Relaxed structures: Fm-3m Au(111) on P63/mcm Hf5Si3(0001)

7 cells of Au(111) on 1 of Hf5Si3(0001), with [2-31] along [11-20]; the film is strained by +2.0% and +2.0% in the plane and −2.7% along its normal. The learned potential PET-MAD placed the film on the substrate, for up to three pairs of terminations. DFT then relaxed up to 6 Å on each side of the interface, with the rest of the substrate held and the rest of the film rigid, and the same atoms of each slab alone.

The strained slab of Fm-3m Au(111) alone (Au35), relaxed in r2SCAN+rVV10:
35
Lattice="7.8458 0 0 -3.9229 6.7946 0 0 0 22.4" pbc="T T F"
Au 5.372 0.148 6.592
Au 2.57 1.119 6.592
Au -0.232 2.089 6.592
Au 4.811 3.06 6.592
Au 2.009 4.031 6.592
Au -0.793 5.001 6.592
Au 4.251 5.972 6.592
Au 0.886 0.789 8.91
Au 5.929 1.76 8.91
Au 3.127 2.731 8.91
Au 0.325 3.701 8.91
Au -2.477 4.672 8.91
Au 2.567 5.643 8.91
Au -0.235 6.613 8.91
Au 7.045 0.459 11.198
Au 4.243 1.429 11.198
Au 1.441 2.4 11.198
Au -1.361 3.37 11.198
Au 3.682 4.341 11.198
Au 0.88 5.312 11.198
Au -1.922 6.282 11.198
Au 5.36 0.138 13.499
Au 2.558 1.109 13.499
Au -0.244 2.079 13.499
Au 4.8 3.05 13.499
Au 1.998 4.021 13.499
Au -0.804 4.991 13.499
Au 4.239 5.962 13.499
Au 0.878 0.786 15.852
Au 5.921 1.757 15.852
Au 3.119 2.728 15.852
Au 0.317 3.698 15.852
Au -2.485 4.669 15.852
Au 2.559 5.64 15.852
Au -0.243 6.61 15.852

The interface (Au35Hf25Si15), relaxed in r2SCAN+rVV10:
75
Lattice="7.8458 0 0 -3.9229 6.7946 0 0 0 38.4" pbc="T T F"
Hf 3.921 2.276 7.142
Si 3.115 0.045 8.438
Si 6.253 2.673 8.443
Si 2.405 4.081 8.449
Hf 5.927 0.002 8.638
Hf 0.963 1.666 8.636
Hf -2.965 5.138 8.637
Hf -0.004 4.531 9.648
Hf 3.924 2.264 9.855
Hf 1.989 0.004 11.205
Hf 6.845 1.721 11.205
Si 1.515 2.664 11.2
Si -2.373 4.148 11.2
Hf 2.929 5.066 11.204
Si 0.856 6.774 11.2
Hf -0.002 4.529 12.545
Hf 3.922 2.263 12.565
Si 3.064 0 13.93
Hf 5.865 0 13.93
Hf 0.991 1.716 13.93
Si -1.532 2.654 13.93
Si 2.391 4.141 13.93
Hf -2.932 5.079 13.93
Hf 3.923 2.265 15.31
Hf 0 4.529 15.282
Si 4.77 0.005 16.655
Hf -0.985 1.709 16.672
Si 1.542 2.659 16.652
Si 5.457 4.127 16.656
Hf 2.934 5.085 16.676
Hf -1.947 6.791 16.674
Hf 0.001 4.527 18.035
Hf 3.924 2.264 18.128
Si 3.078 0.022 19.345
Hf 1 1.763 19.318
Si 6.292 2.655 19.338
Hf -2.889 5.048 19.325
Hf 1.895 6.777 19.322
Si 2.408 4.122 19.35
Au 0.035 4.553 20.71
Hf 3.93 2.27 21.055
Au 6.91 1.46 21.549
Au 1.729 0.086 21.556
Au 3.142 5.248 21.575
Au 1.518 2.81 22.184
Au -2.213 4.074 22.174
Au 0.734 6.719 22.201
Au 3.948 2.257 23.995
Au 6.278 0.461 24.317
Au 1.25 1.128 24.313
Au -0.831 3.113 24.269
Au 1.666 4.468 24.278
Au 4.337 5.142 24.318
Au -0.753 5.945 24.283
Au 2.821 0.947 26.61
Au 5.623 1.918 26.61
Au 0.579 2.888 26.61
Au 3.381 3.859 26.61
Au -1.663 4.83 26.61
Au 1.14 5.8 26.61
Au -3.904 6.771 26.61
Au 4.503 0.619 28.91
Au -0.541 1.589 28.91
Au 2.261 2.56 28.91
Au 5.063 3.531 28.91
Au 0.02 4.502 28.91
Au 2.822 5.472 28.91
Au -2.222 6.443 28.91
Au 6.186 0.295 31.263
Au 1.142 1.266 31.263
Au 3.944 2.237 31.263
Au -1.1 3.208 31.263
Au 1.702 4.178 31.263
Au 4.504 5.149 31.263
Au -0.539 6.12 31.263

The interface (Au35Hf25Si15), relaxed in r2SCAN+rVV10:
75
Lattice="7.8458 0 0 -3.9229 6.7946 0 0 0 38.4" pbc="T T F"
Hf 3.925 2.274 7.339
Hf -0.007 4.535 7.338
Si 3.112 0.004 8.654
Si -1.552 2.695 8.659
Si 2.367 4.103 8.658
Hf 5.887 0.003 8.874
Hf 0.982 1.697 8.872
Hf -2.944 5.105 8.872
Hf 3.925 2.264 10.06
Hf -0.001 4.53 10.06
Hf 1.988 0 11.472
Si 4.784 -0.001 11.479
Hf 6.851 1.722 11.472
Si 1.532 2.652 11.476
Si -2.39 4.141 11.479
Hf 2.928 5.07 11.472
Hf 3.923 2.265 12.834
Hf 0 4.53 12.834
Si 3.064 0 14.198
Hf 5.865 0 14.198
Hf 0.991 1.716 14.198
Si -1.532 2.654 14.198
Si 2.391 4.141 14.198
Hf -2.932 5.079 14.198
Hf 3.922 2.266 15.576
Hf 0.001 4.53 15.597
Hf 1.981 0.005 16.931
Hf 6.851 1.714 16.93
Si 1.534 2.671 16.924
Si -2.378 4.13 16.924
Hf 2.935 5.077 16.929
Si 0.841 6.788 16.924
Hf 3.921 2.265 18.395
Hf -0.003 4.529 18.5
Hf 1 1.742 19.523
Hf -2.919 5.055 19.525
Hf 1.915 6.791 19.523
Si 3.092 0.027 19.64
Si 6.274 2.664 19.642
Si 2.4 4.106 19.64
Au 3.914 2.273 21.342
Au 1.641 0.143 21.746
Au 6.891 1.354 21.754
Au 1.203 3.325 21.849
Au -1.642 4.094 21.848
Au 3.221 5.298 21.757
Au 0.447 6.2 21.855
Au 5.061 1.067 24.028
Au 2.312 1.899 24.02
Au 4.41 3.866 24.019
Au 0.004 0.013 24.112
Au -0.489 2.91 24.149
Au -1.166 5.785 24.148
Au 1.665 4.927 24.152
Au 3.364 0.659 26.397
Au 0.561 1.63 26.397
Au 5.605 2.6 26.397
Au 2.803 3.571 26.397
Au 0.001 4.542 26.397
Au -2.801 5.512 26.397
Au 2.243 6.483 26.397
Au 1.679 0.339 28.698
Au 6.723 1.309 28.698
Au 3.921 2.28 28.698
Au 1.118 3.251 28.698
Au -1.684 4.221 28.698
Au 3.36 5.192 28.698
Au 0.558 6.163 28.698
Au -0.002 0.016 31.051
Au 5.042 0.987 31.051
Au 2.24 1.957 31.051
Au -0.562 2.928 31.051
Au 4.482 3.899 31.051
Au 1.68 4.869 31.051
Au -1.122 5.84 31.051
